Relaxed structures: Pm-3m KZnF3(100) on P63/mmc MoS2(0001)

5 cells of KZnF3(100) on 9 of MoS2(0001), with [011] along [1-100]; the film is strained by +0.2% and −3.6% in the plane and +1.6% along its normal. The learned potential PET-MAD placed the film on the substrate, for up to three pairs of terminations. DFT then relaxed up to 6 Å on each side of the interface, with the rest of the substrate held and the rest of the film rigid, and the same atoms of each slab alone.

The interface (75 F, 25 K, 36 Mo, 72 S and 25 Zn atoms), relaxed in r2SCAN+rVV10:
233
Lattice="0 5.4989 0 -14.2865 -2.7494 0 0 0 56" pbc="T T F"
S -12.7 -1.832 6.626
S -9.526 -1.832 6.626
S -11.113 0.918 6.626
S -7.938 0.918 6.626
S -4.763 0.918 6.626
S -1.589 0.918 6.626
S -6.351 3.667 6.626
S -3.176 3.667 6.626
S -0.001 3.667 6.626
Mo -11.114 -0.916 8.182
Mo -7.939 -0.916 8.182
Mo -4.764 -0.916 8.182
Mo -12.701 1.833 8.182
Mo -9.527 1.833 8.182
Mo -6.352 1.833 8.182
Mo -3.177 1.833 8.182
Mo -0.002 1.833 8.182
Mo -1.59 4.583 8.182
S -12.701 -1.831 9.738
S -9.526 -1.831 9.738
S -11.114 0.918 9.738
S -7.939 0.918 9.738
S -4.764 0.918 9.738
S -1.589 0.918 9.738
S -6.352 3.668 9.738
S -3.177 3.668 9.738
S -0.002 3.668 9.738
S -11.112 -0.916 12.787
S -7.937 -0.916 12.787
S -4.762 -0.916 12.787
S -12.699 1.833 12.787
S -9.524 1.833 12.787
S -6.349 1.833 12.787
S -3.175 1.833 12.787
S 0 1.833 12.787
S -1.587 4.582 12.787
Mo -12.699 -1.833 14.343
Mo -9.524 -1.833 14.343
Mo -11.112 0.916 14.343
Mo -7.937 0.916 14.343
Mo -4.762 0.916 14.343
Mo -1.587 0.916 14.343
Mo -6.349 3.666 14.343
Mo -3.175 3.666 14.343
Mo 0 3.666 14.343
S -11.112 -0.916 15.899
S -7.937 -0.916 15.899
S -4.762 -0.916 15.899
S -12.699 1.833 15.899
S -9.524 1.833 15.899
S -6.349 1.833 15.899
S -3.175 1.833 15.899
S 0 1.833 15.899
S -1.587 4.582 15.899
S -12.699 -1.833 18.989
S -9.524 -1.833 18.989
S -11.112 0.916 18.989
S -7.937 0.916 18.989
S -4.762 0.916 18.989
S -1.587 0.916 18.989
S -6.349 3.666 18.989
S -3.175 3.666 18.989
S 0 3.666 18.989
Mo -11.112 -0.916 20.544
Mo -7.937 -0.916 20.544
Mo -4.762 -0.916 20.544
Mo -12.699 1.833 20.544
Mo -9.524 1.833 20.544
Mo -6.349 1.833 20.544
Mo -3.175 1.833 20.544
Mo 0 1.833 20.544
Mo -1.587 4.582 20.544
S -12.699 -1.833 22.1
S -9.524 -1.833 22.1
S -11.112 0.916 22.1
S -7.937 0.916 22.1
S -4.762 0.916 22.1
S -1.587 0.916 22.1
S -6.349 3.666 22.1
S -3.175 3.666 22.1
S 0 3.666 22.1
S -11.111 -0.92 25.201
S -7.942 -0.925 25.189
S -12.692 1.824 25.189
S -9.523 1.83 25.202
S -6.345 1.824 25.185
S -3.174 1.832 25.205
S -0.002 1.824 25.185
S -4.758 4.576 25.196
S -1.589 4.576 25.196
Mo -12.708 -1.841 26.744
Mo -14.28 0.906 26.74
Mo -7.927 0.908 26.744
Mo -6.354 3.655 26.74
Mo -11.112 0.912 26.757
Mo -4.767 0.911 26.75
Mo -1.58 0.911 26.751
Mo -9.523 3.662 26.757
Mo -3.174 3.663 26.761
S -11.131 -0.924 28.303
S -7.935 -0.92 28.296
S -4.778 -0.92 28.297
S -12.698 1.83 28.296
S -9.503 1.826 28.304
S -6.346 1.828 28.305
S -3.174 1.824 28.306
S -0.002 1.828 28.305
S -1.569 4.579 28.297
F -13.199 -2.308 30.974
Zn -11.755 -0.943 31.019
Zn -6.039 -0.943 31.045
F -13.184 0.435 30.958
F -10.317 0.425 31.021
F -7.454 0.441 30.975
F -4.618 0.434 31.018
F -1.75 0.433 31.02
Zn -8.899 1.807 31.019
Zn -3.184 1.807 31.013
F -10.337 3.174 31.02
F -7.469 3.184 30.959
F -4.624 3.174 30.99
F -1.743 3.174 30.991
Zn -0.329 4.556 31.045
F -6.056 -0.951 33.043
F -11.78 -0.94 33.032
K -8.901 -0.943 32.998
K -11.753 1.806 32.998
F -8.874 1.809 33.032
K -6.04 1.805 33.001
F -3.184 1.817 33.032
K -0.327 1.804 33.001
F -0.309 4.547 33.043
K -3.183 4.557 33.002
F -13.184 -2.318 35.072
Zn -11.756 -0.944 35.072
Zn -6.042 -0.944 35.08
F -13.182 0.431 35.076
F -10.325 0.43 35.057
F -7.47 0.431 35.072
F -4.612 0.433 35.062
F -1.757 0.429 35.062
Zn -8.897 1.806 35.072
Zn -3.183 1.806 35.07
F -10.327 3.18 35.057
F -7.47 3.179 35.076
F -4.61 3.182 35.069
F -1.753 3.179 35.068
Zn -0.325 4.554 35.08
F -11.755 -0.944 37.108
K -8.898 -0.944 37.108
F -6.04 -0.944 37.108
K -11.755 1.805 37.108
F -8.898 1.805 37.108
K -6.04 1.805 37.108
F -3.183 1.805 37.108
K -0.326 1.805 37.108
K -3.183 4.555 37.108
F -0.326 4.555 37.108
F -13.184 -2.319 39.158
Zn -11.755 -0.944 39.158
Zn -6.04 -0.944 39.158
F -13.184 0.43 39.158
F -10.326 0.43 39.158
F -7.469 0.43 39.158
F -4.612 0.43 39.158
F -1.755 0.43 39.158
Zn -8.898 1.805 39.158
Zn -3.183 1.805 39.158
F -10.326 3.18 39.158
F -7.469 3.18 39.158
F -4.612 3.18 39.158
F -1.755 3.18 39.158
Zn -0.326 4.555 39.158
F -11.755 -0.944 41.208
K -8.898 -0.944 41.208
F -6.04 -0.944 41.208
K -11.755 1.805 41.208
F -8.898 1.805 41.208
K -6.04 1.805 41.208
F -3.183 1.805 41.208
K -0.326 1.805 41.208
K -3.183 4.555 41.208
F -0.326 4.555 41.208
F -13.184 -2.319 43.258
Zn -11.755 -0.944 43.258
Zn -6.04 -0.944 43.258
F -13.184 0.43 43.258
F -10.326 0.43 43.258
F -7.469 0.43 43.258
F -4.612 0.43 43.258
F -1.755 0.43 43.258
Zn -8.898 1.805 43.258
Zn -3.183 1.805 43.258
F -10.326 3.18 43.258
F -7.469 3.18 43.258
F -4.612 3.18 43.258
F -1.755 3.18 43.258
Zn -0.326 4.555 43.258
F -11.755 -0.943 45.3
K -8.899 -0.945 45.274
F -6.041 -0.944 45.3
K -11.757 1.804 45.274
F -8.898 1.806 45.3
K -6.042 1.804 45.274
F -3.184 1.806 45.3
K -0.327 1.804 45.274
K -3.185 4.553 45.274
F -0.326 4.555 45.3
F -13.184 -2.319 47.318
F -13.183 0.431 47.318
F -10.327 0.43 47.318
F -7.468 0.431 47.318
F -4.612 0.43 47.318
F -1.754 0.431 47.318
F -10.326 3.18 47.318
F -7.47 3.18 47.318
F -4.611 3.18 47.318
F -1.755 3.18 47.318
Zn -11.757 -0.944 47.358
Zn -6.042 -0.944 47.358
Zn -8.899 1.805 47.358
Zn -3.185 1.805 47.358
Zn -0.327 4.555 47.358
K -8.898 -0.941 49.237
K -11.755 1.808 49.237
K -6.04 1.808 49.237
K -0.326 1.808 49.237
K -3.183 4.558 49.237
F -11.758 -0.942 49.38
F -6.044 -0.942 49.38
F -8.901 1.807 49.38
F -3.186 1.807 49.38
F -0.329 4.556 49.38

The strained slab of Pm-3m KZnF3(100) alone (75 F, 25 K and 25 Zn atoms), relaxed in r2SCAN+rVV10:
125
Lattice="0 5.4989 0 -14.2865 -2.7494 0 0 0 32" pbc="T T F"
F -13.183 -2.319 6.78
F -13.183 0.431 6.78
F -10.326 0.431 6.78
F -7.468 0.431 6.78
F -4.611 0.43 6.78
F -1.754 0.431 6.78
F -10.326 3.18 6.78
F -7.469 3.18 6.78
F -4.611 3.18 6.78
F -1.754 3.18 6.78
Zn -11.754 -0.944 6.869
Zn -6.04 -0.944 6.869
Zn -8.897 1.805 6.869
Zn -3.183 1.805 6.869
Zn -0.325 4.554 6.869
K -8.896 -0.945 8.808
K -11.754 1.805 8.808
K -6.039 1.805 8.808
K -0.325 1.805 8.808
K -3.182 4.554 8.808
F -11.754 -0.945 8.869
F -6.04 -0.945 8.869
F -8.897 1.804 8.868
F -3.182 1.804 8.869
F -0.325 4.554 8.868
F -13.182 -2.321 10.898
Zn -11.754 -0.946 10.911
Zn -6.039 -0.946 10.911
F -13.182 0.429 10.898
F -10.325 0.429 10.898
F -7.468 0.429 10.898
F -4.61 0.429 10.898
F -1.753 0.429 10.898
Zn -8.896 1.804 10.911
Zn -3.182 1.804 10.911
F -10.325 3.179 10.898
F -7.468 3.178 10.898
F -4.61 3.179 10.898
F -1.753 3.178 10.898
Zn -0.324 4.553 10.911
F -11.753 -0.947 12.944
K -8.896 -0.947 12.944
F -6.038 -0.947 12.944
K -11.753 1.803 12.944
F -8.896 1.803 12.944
K -6.038 1.803 12.944
F -3.181 1.803 12.944
K -0.324 1.803 12.944
K -3.181 4.552 12.944
F -0.324 4.552 12.944
F -13.182 -2.321 14.994
Zn -11.753 -0.947 14.994
Zn -6.038 -0.947 14.994
F -13.182 0.428 14.994
F -10.324 0.428 14.994
F -7.467 0.428 14.994
F -4.61 0.428 14.994
F -1.752 0.428 14.994
Zn -8.896 1.803 14.994
Zn -3.181 1.803 14.994
F -10.324 3.178 14.994
F -7.467 3.178 14.994
F -4.61 3.178 14.994
F -1.752 3.178 14.994
Zn -0.324 4.552 14.994
F -11.753 -0.947 17.043
K -8.896 -0.947 17.043
F -6.038 -0.947 17.043
K -11.753 1.803 17.043
F -8.896 1.803 17.043
K -6.038 1.803 17.043
F -3.181 1.803 17.043
K -0.324 1.803 17.043
K -3.181 4.552 17.043
F -0.324 4.552 17.043
F -13.182 -2.321 19.093
Zn -11.753 -0.947 19.093
Zn -6.038 -0.947 19.093
F -13.182 0.428 19.093
F -10.324 0.428 19.093
F -7.467 0.428 19.093
F -4.61 0.428 19.093
F -1.752 0.428 19.093
Zn -8.896 1.803 19.093
Zn -3.181 1.803 19.093
F -10.324 3.178 19.093
F -7.467 3.178 19.093
F -4.61 3.178 19.093
F -1.752 3.178 19.093
Zn -0.324 4.552 19.093
F -11.753 -0.946 21.135
K -8.897 -0.948 21.109
F -6.039 -0.946 21.135
K -11.754 1.802 21.109
F -8.896 1.804 21.135
K -6.04 1.802 21.109
F -3.181 1.804 21.135
K -0.325 1.802 21.109
K -3.183 4.551 21.109
F -0.324 4.553 21.135
F -13.182 -2.321 23.153
Zn -11.754 -0.946 23.193
Zn -6.04 -0.946 23.193
F -13.181 0.429 23.154
F -10.325 0.428 23.153
F -7.466 0.429 23.154
F -4.61 0.428 23.153
F -1.752 0.429 23.154
Zn -8.897 1.803 23.193
Zn -3.182 1.803 23.193
F -10.323 3.178 23.154
F -7.467 3.178 23.153
F -4.609 3.178 23.154
F -1.753 3.178 23.153
Zn -0.325 4.553 23.193
K -8.895 -0.943 25.072
K -11.753 1.806 25.072
K -6.038 1.806 25.072
K -0.324 1.806 25.072
K -3.181 4.555 25.072
F -11.756 -0.945 25.215
F -6.041 -0.945 25.215
F -8.899 1.805 25.215
F -3.184 1.805 25.215
F -0.327 4.554 25.215

The interface (75 F, 25 K, 36 Mo, 72 S and 25 Zn atoms), relaxed in r2SCAN+rVV10:
233
Lattice="0 5.4989 0 -14.2865 -2.7494 0 0 0 57.6" pbc="T T F"
S -12.7 -1.832 7.3
S -9.526 -1.832 7.3
S -11.113 0.918 7.3
S -7.938 0.918 7.3
S -4.763 0.918 7.3
S -1.589 0.918 7.3
S -6.351 3.667 7.3
S -3.176 3.667 7.3
S -0.001 3.667 7.3
Mo -11.114 -0.916 8.855
Mo -7.939 -0.916 8.855
Mo -4.764 -0.916 8.855
Mo -12.701 1.833 8.855
Mo -9.527 1.833 8.855
Mo -6.352 1.833 8.855
Mo -3.177 1.833 8.855
Mo -0.002 1.833 8.855
Mo -1.59 4.583 8.855
S -12.701 -1.831 10.411
S -9.526 -1.831 10.411
S -11.114 0.918 10.411
S -7.939 0.918 10.411
S -4.764 0.918 10.411
S -1.589 0.918 10.411
S -6.352 3.668 10.411
S -3.177 3.668 10.411
S -0.002 3.668 10.411
S -11.112 -0.916 13.461
S -7.937 -0.916 13.461
S -4.762 -0.916 13.461
S -12.699 1.833 13.461
S -9.524 1.833 13.461
S -6.349 1.833 13.461
S -3.175 1.833 13.461
S 0 1.833 13.461
S -1.587 4.582 13.461
Mo -12.699 -1.833 15.017
Mo -9.524 -1.833 15.017
Mo -11.112 0.916 15.017
Mo -7.937 0.916 15.017
Mo -4.762 0.916 15.017
Mo -1.587 0.916 15.017
Mo -6.349 3.666 15.017
Mo -3.175 3.666 15.017
Mo 0 3.666 15.017
S -11.112 -0.916 16.572
S -7.937 -0.916 16.572
S -4.762 -0.916 16.572
S -12.699 1.833 16.572
S -9.524 1.833 16.572
S -6.349 1.833 16.572
S -3.175 1.833 16.572
S 0 1.833 16.572
S -1.587 4.582 16.572
S -12.699 -1.833 19.662
S -9.524 -1.833 19.662
S -11.112 0.916 19.662
S -7.937 0.916 19.662
S -4.762 0.916 19.662
S -1.587 0.916 19.662
S -6.349 3.666 19.662
S -3.175 3.666 19.662
S 0 3.666 19.662
Mo -11.112 -0.916 21.218
Mo -7.937 -0.916 21.218
Mo -4.762 -0.916 21.218
Mo -12.699 1.833 21.218
Mo -9.524 1.833 21.218
Mo -6.349 1.833 21.218
Mo -3.175 1.833 21.218
Mo 0 1.833 21.218
Mo -1.587 4.582 21.218
S -12.699 -1.833 22.773
S -9.524 -1.833 22.773
S -11.112 0.916 22.773
S -7.937 0.916 22.773
S -4.762 0.916 22.773
S -1.587 0.916 22.773
S -6.349 3.666 22.773
S -3.175 3.666 22.773
S 0 3.666 22.773
S -11.11 -0.913 25.86
S -7.935 -0.914 25.859
S -4.761 -0.914 25.86
S -12.699 1.835 25.859
S -9.525 1.836 25.859
S -6.35 1.835 25.859
S -3.174 1.836 25.86
S 0.001 1.835 25.859
S -1.587 4.585 25.86
Mo -12.698 -1.831 27.414
Mo -9.522 -1.83 27.414
Mo -11.113 0.92 27.414
Mo -7.937 0.918 27.414
Mo -4.763 0.919 27.415
Mo -1.585 0.919 27.415
Mo -6.348 3.668 27.415
Mo -3.174 3.67 27.414
Mo 0 3.668 27.415
S -14.282 -0.912 28.967
S -11.11 -0.915 28.968
S -7.931 -0.913 28.971
S -4.763 -0.915 28.972
S -12.704 1.836 28.971
S -9.525 1.834 28.968
S -6.353 1.837 28.967
S -3.174 1.834 28.965
S -1.585 4.584 28.972
F -3.18 0.442 31.854
F -8.898 0.451 31.855
F -11.748 3.2 31.856
F -6.033 3.215 31.857
F -0.324 3.215 31.857
K -6.034 0.446 32.024
K -0.323 0.447 32.024
K -11.749 0.46 32.023
K -8.897 3.209 32.023
K -3.18 3.217 32.022
F -13.182 -0.922 33.917
F -10.326 -0.916 33.924
F -7.469 -0.923 33.924
Zn -8.894 0.455 33.874
Zn -3.179 0.456 33.874
F -13.178 1.828 33.925
F -10.319 1.833 33.924
F -7.462 1.827 33.916
F -4.606 1.832 33.917
F -1.751 1.83 33.916
Zn -11.751 3.205 33.874
Zn -6.037 3.204 33.874
Zn -0.322 3.204 33.874
F -4.61 4.581 33.929
F -1.751 4.58 33.928
F -8.893 0.456 35.928
F -3.179 0.458 35.929
F -11.752 3.205 35.929
F -6.038 3.202 35.928
F -0.322 3.202 35.928
K -11.751 0.455 35.956
K -6.037 0.454 35.956
K -0.322 0.454 35.956
K -8.893 3.204 35.956
K -3.179 3.205 35.956
F -13.18 -0.92 37.972
F -10.323 -0.92 37.972
F -7.465 -0.92 37.972
Zn -8.894 0.455 37.972
Zn -3.179 0.455 37.972
F -13.18 1.829 37.972
F -10.323 1.829 37.972
F -7.465 1.829 37.972
F -4.608 1.829 37.972
F -1.751 1.829 37.972
Zn -11.751 3.204 37.972
Zn -6.037 3.204 37.972
Zn -0.322 3.204 37.972
F -4.608 4.579 37.972
F -1.751 4.579 37.972
K -11.751 0.455 40.022
F -8.894 0.455 40.022
K -6.037 0.455 40.022
F -3.179 0.455 40.022
K -0.322 0.455 40.022
F -11.751 3.204 40.022
K -8.894 3.204 40.022
F -6.037 3.204 40.022
K -3.179 3.204 40.022
F -0.322 3.204 40.022
F -13.18 -0.92 42.071
F -10.323 -0.92 42.071
F -7.465 -0.92 42.071
Zn -8.894 0.455 42.071
Zn -3.179 0.455 42.071
F -13.18 1.829 42.071
F -10.323 1.829 42.071
F -7.465 1.829 42.071
F -4.608 1.829 42.071
F -1.751 1.829 42.071
Zn -11.751 3.204 42.071
Zn -6.037 3.204 42.071
Zn -0.322 3.204 42.071
F -4.608 4.579 42.071
F -1.751 4.579 42.071
K -11.751 0.455 44.121
F -8.894 0.455 44.121
K -6.037 0.455 44.121
F -3.179 0.455 44.121
K -0.322 0.455 44.121
F -11.751 3.204 44.121
K -8.894 3.204 44.121
F -6.037 3.204 44.121
K -3.179 3.204 44.121
F -0.322 3.204 44.121
F -13.181 -0.919 46.163
F -10.324 -0.92 46.164
F -7.466 -0.918 46.163
Zn -8.896 0.455 46.157
Zn -3.182 0.455 46.157
F -13.182 1.829 46.164
F -10.323 1.831 46.163
F -7.467 1.829 46.164
F -4.609 1.831 46.163
F -1.752 1.829 46.164
Zn -11.753 3.205 46.157
Zn -6.039 3.205 46.157
Zn -0.324 3.205 46.157
F -4.61 4.579 46.164
F -1.752 4.58 46.163
F -8.896 0.456 48.199
F -3.181 0.456 48.199
F -11.753 3.205 48.199
F -6.038 3.205 48.199
F -0.324 3.205 48.199
K -11.754 0.457 48.264
K -6.039 0.457 48.264
K -0.325 0.457 48.264
K -8.897 3.206 48.264
K -3.182 3.206 48.264
Zn -8.896 0.457 50.203
Zn -3.182 0.457 50.203
Zn -11.753 3.206 50.203
Zn -6.039 3.206 50.203
Zn -0.324 3.206 50.203
F -13.181 -0.917 50.281
F -10.327 -0.916 50.28
F -7.466 -0.917 50.281
F -13.184 1.833 50.28
F -10.324 1.832 50.281
F -7.47 1.833 50.28
F -4.609 1.832 50.281
F -1.755 1.833 50.28
F -4.612 4.583 50.28
F -1.752 4.582 50.281

The strained slab of Pm-3m KZnF3(100) alone (75 F, 25 K and 25 Zn atoms), relaxed in r2SCAN+rVV10:
125
Lattice="0 5.4989 0 -14.2865 -2.7494 0 0 0 32" pbc="T T F"
F -8.896 0.454 6.785
F -3.181 0.454 6.785
F -11.753 3.203 6.785
F -6.038 3.203 6.785
F -0.324 3.203 6.785
K -11.751 0.455 6.928
K -6.037 0.455 6.928
K -0.322 0.455 6.928
K -8.894 3.204 6.928
K -3.179 3.204 6.928
F -13.18 -0.921 8.845
F -10.321 -0.923 8.845
F -7.465 -0.921 8.845
Zn -8.895 0.453 8.805
Zn -3.18 0.453 8.805
F -13.179 1.827 8.845
F -10.322 1.828 8.845
F -7.464 1.827 8.845
F -4.608 1.828 8.845
F -1.749 1.827 8.845
Zn -11.752 3.202 8.805
Zn -6.037 3.202 8.805
Zn -0.323 3.202 8.805
F -4.607 4.576 8.845
F -1.751 4.577 8.845
K -11.75 0.452 10.889
F -8.893 0.452 10.863
K -6.035 0.452 10.889
F -3.179 0.453 10.863
K -0.321 0.452 10.889
F -11.751 3.202 10.863
K -8.893 3.202 10.889
F -6.036 3.202 10.863
K -3.178 3.202 10.889
F -0.322 3.202 10.863
F -13.179 -0.923 12.905
F -10.322 -0.923 12.905
F -7.464 -0.923 12.905
Zn -8.893 0.452 12.905
Zn -3.178 0.452 12.905
F -13.179 1.827 12.905
F -10.322 1.827 12.905
F -7.464 1.827 12.905
F -4.607 1.827 12.905
F -1.75 1.827 12.905
Zn -11.75 3.201 12.905
Zn -6.036 3.201 12.905
Zn -0.321 3.201 12.905
F -4.607 4.576 12.905
F -1.75 4.576 12.905
K -11.75 0.452 14.955
F -8.893 0.452 14.955
K -6.036 0.452 14.955
F -3.178 0.452 14.955
K -0.321 0.452 14.955
F -11.75 3.201 14.955
K -8.893 3.201 14.955
F -6.036 3.201 14.955
K -3.178 3.201 14.955
F -0.321 3.201 14.955
F -13.179 -0.923 17.005
F -10.322 -0.923 17.005
F -7.464 -0.923 17.005
Zn -8.893 0.452 17.005
Zn -3.178 0.452 17.005
F -13.179 1.827 17.005
F -10.322 1.827 17.005
F -7.464 1.827 17.005
F -4.607 1.827 17.005
F -1.75 1.827 17.005
Zn -11.75 3.201 17.005
Zn -6.036 3.201 17.005
Zn -0.321 3.201 17.005
F -4.607 4.576 17.005
F -1.75 4.576 17.005
K -11.75 0.452 19.055
F -8.893 0.452 19.055
K -6.036 0.452 19.055
F -3.178 0.452 19.055
K -0.321 0.452 19.055
F -11.75 3.201 19.055
K -8.893 3.201 19.055
F -6.036 3.201 19.055
K -3.178 3.201 19.055
F -0.321 3.201 19.055
F -13.18 -0.921 21.097
F -10.323 -0.923 21.098
F -7.465 -0.921 21.097
Zn -8.895 0.453 21.09
Zn -3.18 0.453 21.09
F -13.181 1.827 21.098
F -10.322 1.829 21.097
F -7.466 1.827 21.098
F -4.608 1.829 21.097
F -1.751 1.827 21.098
Zn -11.752 3.202 21.09
Zn -6.038 3.202 21.09
Zn -0.323 3.202 21.09
F -4.609 4.576 21.098
F -1.751 4.578 21.097
F -8.895 0.454 23.133
F -3.18 0.454 23.133
F -11.752 3.203 23.133
F -6.037 3.203 23.133
F -0.323 3.203 23.133
K -11.753 0.454 23.197
K -6.038 0.454 23.197
K -0.324 0.454 23.197
K -8.896 3.204 23.197
K -3.181 3.204 23.197
Zn -8.895 0.455 25.137
Zn -3.181 0.454 25.137
Zn -11.752 3.204 25.137
Zn -6.038 3.204 25.137
Zn -0.323 3.204 25.137
F -13.18 -0.92 25.215
F -10.326 -0.918 25.214
F -7.465 -0.92 25.215
F -13.183 1.831 25.214
F -10.323 1.83 25.215
F -7.468 1.831 25.214
F -4.608 1.83 25.215
F -1.754 1.831 25.214
F -4.611 4.58 25.214
F -1.751 4.579 25.215
